Relaxed structures from a DFT study of an ordered monolayer of the phosphonic acid C4H11O3P (R-PO(OH)2 → RPO3H* + ½ H2, R = butyl) on bare Ta(110)

They can include metastable forms, forms that only their symmetry keeps from distorting, and reference structures, such as a clean host or a free molecule. Many lattices were held, and may come from another functional. Learned potentials proposed many of the starting structures, and made any amorphous part.

A slab (8 C, 20 H, 6 O, 2 P and 20 Ta atoms), relaxed in rev-vdW-DF2 with the first 10 atoms held:
56
Lattice="6.6556 5.3786 0 -3.8032 2.6893 0 0 0 36" pbc="T T F"
Ta -1.902 1.345 1
Ta 0.951 1.345 1
Ta 0 4.034 1
Ta 2.852 4.034 1
Ta 1.902 6.723 1
Ta 0 0 3.329
Ta -0.951 2.689 3.329
Ta 1.902 2.689 3.329
Ta 0.951 5.379 3.329
Ta 3.803 5.379 3.329
Ta 0.966 1.359 5.627
Ta 0.01 4.037 5.63
Ta 1.887 6.716 5.648
Ta 4.741 6.716 5.606
Ta 2.847 4.022 5.674
Ta -0.928 2.688 7.754
Ta 0.003 0.017 7.963
Ta 0.974 5.35 8.016
Ta 3.78 5.403 8.036
Ta 1.901 2.62 8.193
O 3.949 5.346 10.109
O 2.68 7.862 10.121
O 1.218 5.738 10.194
O 1.952 2.397 10.283
P 5.156 4.544 10.629
H -2.547 2.389 10.68
O -1.608 2.602 11.041
H 0.624 4.817 11.105
P -1.439 4.129 11.4
O 0.06 4.263 11.801
C 5.167 4.749 12.426
H 3.001 4.711 12.546
H 5.368 5.832 12.524
H 0.374 1.486 12.655
C 1.418 1.748 12.894
H 2.233 6.905 12.851
H 1.419 2.833 13.077
C 3.867 4.413 13.168
H 3.794 3.324 13.302
H -1.71 2.598 13.849
C -1.869 3.66 14.111
H -0.875 4.05 14.4
H 3.823 6.197 14.392
C 3.78 5.101 14.532
H 1.608 4.962 14.716
H 0.018 0.588 15.031
H 4.669 4.836 15.135
C 0.979 1.063 15.303
C 2.513 4.728 15.303
H 0.742 2.124 15.501
H 2.494 3.649 15.528
H 2.447 5.269 16.26
H -2.035 2.039 16.405
C -2.263 3.105 16.569
H -1.327 3.598 16.883
H -2.973 3.173 17.406

A slab (8 C, 20 H, 6 O, 2 P and 20 Ta atoms), relaxed in rev-vdW-DF2 with the first 10 atoms held:
56
Lattice="6.6556 5.3786 0 -3.8032 2.6893 0 0 0 36" pbc="T T F"
Ta -1.902 1.345 1
Ta 0.951 1.345 1
Ta 0 4.034 1
Ta 2.852 4.034 1
Ta 1.902 6.723 1
Ta 0 0 3.329
Ta -0.951 2.689 3.329
Ta 1.902 2.689 3.329
Ta 0.951 5.379 3.329
Ta 3.803 5.379 3.329
Ta 0.947 1.344 5.624
Ta -1.894 1.354 5.629
Ta 2.853 4.027 5.642
Ta 1.904 6.715 5.616
Ta -0.004 4.026 5.662
Ta -0.012 0.014 7.794
Ta 1.854 2.716 7.986
Ta 0.967 5.385 8.05
Ta 3.824 5.362 7.963
Ta -0.991 2.685 8.142
O 2.091 3.087 10.131
O 0.824 5.52 10.134
O -1.192 2.746 10.239
O 3.644 5.155 10.187
H 3.032 6.541 10.496
P 3.45 3.683 10.64
O 2.961 7.553 10.672
H 1.4 2.243 11.038
P -2.34 2.759 11.244
O 1.097 1.5 11.733
H 5.265 6.295 12.285
C 3.384 3.509 12.442
H 3.018 2.478 12.581
H 1.724 5.97 12.631
C -1.902 1.802 12.695
H 2.584 4.162 12.829
H -0.118 2.91 13.203
C 0.886 6.367 13.228
H 3.813 6.845 13.165
H 4.908 4.741 13.391
C -1.014 2.523 13.714
H -1.555 3.389 14.135
H -0.073 0.709 14.388
H 0.679 4.571 14.396
C 0.822 5.648 14.579
C -0.585 1.578 14.838
H 2.975 5.54 14.921
H 3.726 3.291 15.13
H -1.486 1.18 15.341
H 1.271 2.573 15.412
C 2.06 5.855 15.45
H 2.186 6.913 15.73
C 0.334 2.223 15.875
H -0.147 3.092 16.354
H 1.997 5.268 16.38
H 0.601 1.508 16.67

A slab (8 C, 20 H, 6 O, 2 P and 20 Ta atoms), relaxed in rev-vdW-DF2 with the first 10 atoms held:
56
Lattice="6.6556 5.3786 0 -3.8032 2.6893 0 0 0 36" pbc="T T F"
Ta -1.902 1.345 1
Ta 0.951 1.345 1
Ta 0 4.034 1
Ta 2.852 4.034 1
Ta 1.902 6.723 1
Ta 0 0 3.329
Ta -0.951 2.689 3.329
Ta 1.902 2.689 3.329
Ta 0.951 5.379 3.329
Ta 3.803 5.379 3.329
Ta 0.942 1.328 5.603
Ta -1.901 1.367 5.595
Ta 0.012 4.044 5.673
Ta 2.851 4.033 5.652
Ta 1.879 6.726 5.68
Ta 1.925 2.625 7.837
Ta 3.785 5.495 7.792
Ta 0.002 0.056 8.018
Ta -0.999 2.69 8.02
Ta 0.905 5.355 8.156
O 1.856 3.88 9.614
O -0.705 2.669 10.223
O 3.71 5.476 10.202
H 4.755 5.432 10.282
O 6.245 5.503 10.276
O 0.333 5.687 10.36
P 3.065 4.048 10.57
H -1.747 3.668 10.82
P -0.128 1.465 10.996
O 1.401 1.573 11.345
H 1.37 4.009 12.192
C 2.452 4.196 12.271
H 4.631 6.751 12.405
C -0.944 1.494 12.605
H 2.56 5.258 12.552
H -0.662 4.94 12.926
H -0.821 2.52 13.001
H 2.323 7.516 13.193
C 3.08 3.277 13.323
H 4.116 3.591 13.542
C -0.449 0.465 13.622
H 0.624 0.634 13.824
H 1.206 2.994 14.342
C 2.243 3.276 14.605
H 4.346 5.734 14.714
C 5.415 5.92 14.928
H 2.182 4.305 15.007
H -1.186 1.575 15.321
H -0.977 3.985 15.31
H 2.076 6.595 15.624
C 2.768 2.332 15.685
C 5.909 4.945 15.994
H -0.024 5.309 16.016
H 3.147 7.853 16.279
H 2.113 2.332 16.571
H 5.292 4.996 16.904

A slab (4 C, 10 H, 3 O, 1 P and 12 Ta atoms), relaxed in rev-vdW-DF2 with the first 6 atoms held:
30
Lattice="4.754 2.6893 0 -3.8032 2.6893 0 0 0 36" pbc="T T F"
Ta -1.902 1.345 1
Ta 0.951 1.345 1
Ta 0 4.034 1
Ta 0 0 3.329
Ta -0.951 2.689 3.329
Ta 1.902 2.689 3.329
Ta 0.962 1.366 5.648
Ta -0.016 4.011 5.65
Ta 2.85 4.034 5.663
Ta 4.75 2.688 7.732
Ta -0.969 2.67 8.096
Ta 1.898 2.693 8.126
O -0.855 2.533 10.248
O 1.722 2.82 10.215
P 0.486 2.363 11.005
H -2.333 3.093 10.975
O 0.696 0.846 11.447
H 0.105 4.352 12.154
C 0.33 3.329 12.508
H 2.453 3.613 12.827
H -0.565 2.965 13.044
C 1.56 3.343 13.421
H 1.743 2.329 13.824
H -3.539 2.654 14.138
C 1.385 4.339 14.569
H -1.248 1.956 14.996
H 0.468 4.086 15.132
C -2.178 1.689 15.526
H 2.74 3.397 16
H -2.331 2.428 16.327

A slab (4 C, 10 H, 3 O, 1 P and 12 Ta atoms), relaxed in rev-vdW-DF2 with the first 6 atoms held:
30
Lattice="4.754 2.6893 0 -3.8032 2.6893 0 0 0 36" pbc="T T F"
Ta -1.902 1.345 1
Ta 0.951 1.345 1
Ta 0 4.034 1
Ta 0 0 3.329
Ta -0.951 2.689 3.329
Ta 1.902 2.689 3.329
Ta -0.014 4.011 5.649
Ta -1.9 1.345 5.661
Ta 0.965 1.366 5.651
Ta 0.002 0.002 7.736
Ta -0.951 2.682 8.135
Ta 1.919 2.712 8.081
O -0.763 2.636 10.228
O 1.814 2.838 10.243
H 3.319 2.419 10.848
P 0.483 3.144 10.969
O 0.368 4.712 11.221
H 0.671 1.298 12.424
C 0.552 2.384 12.599
H 2.643 2.803 13.015
H -0.443 2.529 13.06
C 1.661 2.939 13.502
H 1.524 4.029 13.626
H 1.75 1.17 14.743
C 1.687 2.267 14.876
H 3.819 2.501 15.269
H 0.728 2.455 15.394
C 2.852 2.747 15.74
H 2.821 3.841 15.878
H 2.836 2.283 16.738

A slab (4 C, 10 H, 3 O, 1 P and 12 Ta atoms), relaxed in rev-vdW-DF2 with the first 6 atoms held:
30
Lattice="4.754 2.6893 0 -3.8032 2.6893 0 0 0 36" pbc="T T F"
Ta -1.902 1.345 1
Ta 0.951 1.345 1
Ta 0 4.034 1
Ta 0 0 3.329
Ta -0.951 2.689 3.329
Ta 1.902 2.689 3.329
Ta 0.932 1.325 5.65
Ta -1.888 1.363 5.648
Ta -0.001 4.035 5.663
Ta 1.898 2.69 7.734
Ta -0.956 2.694 8.124
Ta 0.939 5.356 8.096
O -0.789 2.562 10.213
O 4.574 2.735 10.255
H 1.749 4.203 10.929
P -0.83 1.241 10.997
O 2.416 3.588 11.372
H 1.116 1.53 12.276
C 0.046 1.46 12.55
H -0.246 2.454 12.932
H 0.86 4.748 13.125
C -0.195 0.362 13.597
H 3.519 3.119 13.967
H -1.988 3.019 14.381
C 0.788 0.455 14.771
H 0.93 2.635 14.929
H -3.192 2.293 15.452
C 0.703 1.761 15.562
H -0.306 1.905 15.983
H 1.419 1.766 16.398

A slab (8 C, 20 H, 6 O, 2 P and 28 Ta atoms), relaxed in rev-vdW-DF2 with the first 14 atoms held:
64
Lattice="8.5572 8.0679 0 -3.8032 2.6893 0 0 0 36" pbc="T T F"
Ta -1.902 1.345 1
Ta 0.951 1.345 1
Ta 0 4.034 1
Ta 2.852 4.034 1
Ta 1.902 6.723 1
Ta 4.754 6.723 1
Ta 3.803 9.412 1
Ta 0 0 3.329
Ta -0.951 2.689 3.329
Ta 1.902 2.689 3.329
Ta 0.951 5.379 3.329
Ta 3.803 5.379 3.329
Ta 2.852 8.068 3.329
Ta 5.705 8.068 3.329
Ta 0.941 1.334 5.639
Ta 2.865 4.042 5.645
Ta 4.75 6.717 5.642
Ta 3.813 9.426 5.633
Ta -1.901 1.348 5.675
Ta 0.006 4.042 5.657
Ta 1.891 6.7 5.652
Ta 1.894 2.687 7.754
Ta 2.87 8.03 7.762
Ta 5.676 8.064 7.873
Ta -0.005 0.007 8.032
Ta -0.944 2.707 8.137
Ta 0.942 5.344 8.093
Ta 3.832 5.39 8.138
O -1.024 2.436 10.24
O 4.005 5.226 10.224
O 8.301 8.039 10.213
O 0.81 5.409 10.257
O 5.873 8.545 10.625
H 5.204 9.307 10.585
P -1.19 1.031 10.829
H 1.759 4.192 10.897
P 3.932 3.898 10.993
O 2.421 3.555 11.322
H 2.974 6.691 11.818
H 2.341 8.321 12.019
H -2.548 3.871 12.348
C 2.366 7.32 12.492
C -0.906 1.093 12.604
C 0.938 6.77 12.589
H 0.5 2.729 12.676
C 0.47 1.664 12.961
H 7.525 8.132 12.984
H -1.714 1.697 13.054
H 0.931 5.774 13.07
H 5.075 7.267 13.143
H 4.105 4.737 13.208
H 4.505 8.923 13.376
C 4.466 7.907 13.801
C 3.026 7.403 13.871
H -0.838 4.354 14.217
H 3.004 6.403 14.345
C 0.802 1.516 14.446
H 2.427 8.06 14.529
H 2.166 3.213 14.562
H -3.006 3.133 14.722
C 2.155 2.136 14.799
H 4.939 7.939 14.795
H 0.005 1.989 15.051
H -1.413 4.708 15.868

A slab (8 C, 20 H, 6 O, 2 P and 28 Ta atoms), relaxed in rev-vdW-DF2 with the first 14 atoms held:
64
Lattice="8.5572 8.0679 0 -3.8032 2.6893 0 0 0 36" pbc="T T F"
Ta -1.902 1.345 1
Ta 0.951 1.345 1
Ta 0 4.034 1
Ta 2.852 4.034 1
Ta 1.902 6.723 1
Ta 4.754 6.723 1
Ta 3.803 9.412 1
Ta 0 0 3.329
Ta -0.951 2.689 3.329
Ta 1.902 2.689 3.329
Ta 0.951 5.379 3.329
Ta 3.803 5.379 3.329
Ta 2.852 8.068 3.329
Ta 5.705 8.068 3.329
Ta 0.94 1.332 5.635
Ta 2.87 4.047 5.645
Ta 4.752 6.718 5.644
Ta 3.813 9.424 5.633
Ta 0.009 4.045 5.653
Ta 1.893 6.701 5.651
Ta 6.654 9.411 5.679
Ta 1.897 2.689 7.746
Ta 2.872 8.032 7.763
Ta 5.679 8.055 7.909
Ta 0 0.01 8.017
Ta -0.938 2.708 8.125
Ta 0.944 5.343 8.089
Ta 3.835 5.389 8.146
O -1.026 2.433 10.224
O 3.976 5.201 10.236
O 0.787 5.385 10.249
O 8.316 8.039 10.219
O 5.872 8.524 10.534
H 5.195 9.281 10.542
P -1.198 1.025 10.802
H 1.726 4.153 10.885
P 3.897 3.865 10.989
O 2.385 3.511 11.304
H 2.925 6.663 11.804
H 2.28 8.285 12.028
H 1.176 1.238 12.41
C 2.319 7.28 12.49
C -0.99 1.105 12.586
C 0.896 6.717 12.591
H 0.378 2.773 12.688
H -1.827 1.698 12.995
C 0.36 1.712 12.987
H 7.449 8.147 12.976
H 0.898 5.713 13.055
H 5.036 7.289 13.102
H 4.061 4.671 13.222
H 4.417 8.925 13.354
C 4.417 7.906 13.773
C 2.994 7.359 13.86
H -0.995 4.467 14.317
H 3.008 6.351 14.319
C 0.643 1.59 14.484
H 2.386 7.988 14.537
H 1.971 3.314 14.619
H -3.153 3.211 14.774
H 4.907 7.947 14.759
C 1.972 2.24 14.869
H -0.181 2.055 15.056
H 2.18 2.142 15.945

A slab (8 C, 20 H, 6 O, 2 P and 28 Ta atoms), relaxed in rev-vdW-DF2 with the first 14 atoms held:
64
Lattice="8.5572 8.0679 0 -3.8032 2.6893 0 0 0 36" pbc="T T F"
Ta -1.902 1.345 1
Ta 0.951 1.345 1
Ta 0 4.034 1
Ta 2.852 4.034 1
Ta 1.902 6.723 1
Ta 4.754 6.723 1
Ta 3.803 9.412 1
Ta 0 0 3.329
Ta -0.951 2.689 3.329
Ta 1.902 2.689 3.329
Ta 0.951 5.379 3.329
Ta 3.803 5.379 3.329
Ta 2.852 8.068 3.329
Ta 5.705 8.068 3.329
Ta 0.935 1.319 5.606
Ta 4.754 6.742 5.637
Ta 6.637 9.388 5.642
Ta 0.013 4.046 5.658
Ta 2.856 4.047 5.707
Ta 1.89 6.717 5.666
Ta 3.806 9.427 5.651
Ta -0.905 2.597 7.777
Ta 2.811 8.141 7.794
Ta 1.863 2.591 7.852
Ta 3.81 5.485 7.951
Ta -3.758 2.723 8.148
Ta 0.957 5.383 8.052
Ta 5.664 8.043 8.117
O -0.618 5.509 9.693
O 2.499 5.249 9.836
O -3.581 2.58 10.245
H 0.544 3.168 10.174
O 5.59 8.149 10.278
P 2.522 3.893 10.601
H 6.513 6.938 10.876
O 1.069 3.421 11.022
P 4.877 9.317 11.003
O 3.359 8.946 11.254
H 1.609 6.82 11.668
H -0.865 1.404 12.006
H 4.648 5.669 12.066
H -1.55 3.01 12.24
C 3.304 3.974 12.213
C 4.689 4.604 12.355
H -0.478 5.607 12.545
C 5.604 9.476 12.64
C -1.535 1.989 12.663
H 2.579 4.49 12.867
H 5.583 8.468 13.095
H 4.919 10.103 13.238
H 3.488 7.266 13.454
H 1.126 2.065 13.555
H 0.418 3.662 13.848
C 1.344 7.148 13.813
H 2.753 8.808 13.925
C -0.986 2.016 14.093
H 1.328 6.073 14.081
C 2.727 7.722 14.107
C 0.415 2.615 14.193
H -0.981 0.986 14.497
H 4.399 4.938 14.473
H -1.681 2.587 14.737
H 0.789 2.595 15.228
H 3.016 7.542 15.155
